Relaxed structures: Im-3m Cs(100) on Fm-3m CaS(100)

2 cells of Cs(100) on 5 of CaS(100), with [011] along [01-3]; the film is strained by +3.2% and +3.2% in the plane and −0.6% along its normal. The learned potential PET-MAD placed the film on the substrate, for up to three pairs of terminations. DFT then relaxed up to 6 Å on each side of the interface, with the rest of the substrate held and the rest of the film rigid, and the same atoms of each slab alone.

The interface (Ca35Cs8S35), relaxed in r2SCAN+rVV10:
78
Lattice="4.0193 8.0386 0 -8.0386 4.0193 0 0 0 43.2" pbc="T T F"
S -2.006 2.008 7.012
S -6.026 6.027 7.012
S -2.006 6.027 7.012
S 2.013 6.027 7.012
S -2.006 10.046 7.012
Ca -4.016 4.017 7.093
Ca 0.003 4.017 7.093
Ca -4.016 8.036 7.093
Ca 0.003 8.036 7.093
Ca -4.016 12.055 7.093
S 0 -0.001 9.886
Ca -2.007 2.009 9.852
S -4.019 4.019 9.886
S 0 4.019 9.886
Ca -6.027 6.028 9.852
Ca -2.007 6.028 9.852
Ca 2.012 6.028 9.852
S -4.019 8.038 9.886
S 0 8.038 9.886
Ca -2.007 10.047 9.852
Ca 0 0 12.709
S -2.01 2.01 12.709
Ca -4.019 4.019 12.709
Ca 0 4.019 12.709
S -6.029 6.029 12.709
S -2.01 6.029 12.709
S 2.01 6.029 12.709
Ca -4.019 8.039 12.709
Ca 0 8.039 12.709
S -2.01 10.048 12.709
S 0 0 15.551
Ca -2.01 2.01 15.551
S -4.019 4.019 15.551
S 0 4.019 15.551
Ca -6.029 6.029 15.551
Ca -2.01 6.029 15.551
Ca 2.01 6.029 15.551
S -4.019 8.039 15.551
S 0 8.039 15.551
Ca -2.01 10.048 15.551
Ca 0 0 18.393
S -2.01 2.01 18.393
Ca -4.019 4.019 18.393
Ca 0 4.019 18.393
S -6.029 6.029 18.393
S -2.01 6.029 18.393
S 2.01 6.029 18.393
Ca -4.019 8.039 18.393
Ca 0 8.039 18.393
S -2.01 10.048 18.393
Ca -2.011 2.015 21.24
S -0.007 4.023 21.226
Ca -6.036 6.02 21.233
Ca -2.017 6.027 21.239
Ca 2.006 6.032 21.212
S -4.024 8.034 21.206
S 0 8.042 21.227
Ca -2.004 10.045 21.236
S -4.018 12.054 21.221
S -4.021 4.017 21.268
Ca -4.068 8.029 23.928
Ca 0.007 4.056 23.978
Ca 0.028 8.031 23.98
Ca -4.006 12.024 23.967
S -1.987 2.013 24.147
Ca -4.036 4.023 24.072
S -6.063 6.028 24.117
S 2.017 6.032 24.061
S -2.023 6.058 24.148
S -2.017 10.006 24.14
Cs -2.345 8.135 27.51
Cs -0.849 1.966 27.61
Cs -4.684 4.145 30.344
Cs 1.428 5.919 30.317
Cs -0.636 2.011 32.947
Cs -2.646 8.04 32.947
Cs -4.655 4.025 36.007
Cs 1.374 6.035 36.007

The strained slab of Im-3m Cs(100) alone (Cs8), relaxed in r2SCAN+rVV10:
8
Lattice="4.0193 8.0386 0 -8.0386 4.0193 0 0 0 22.4" pbc="T T F"
Cs -0.561 1.95 6.627
Cs -2.582 7.969 6.648
Cs -4.641 3.97 9.649
Cs 1.387 5.977 9.662
Cs -0.649 2.002 12.713
Cs -2.658 8.031 12.713
Cs -4.668 4.016 15.773
Cs 1.361 6.026 15.773
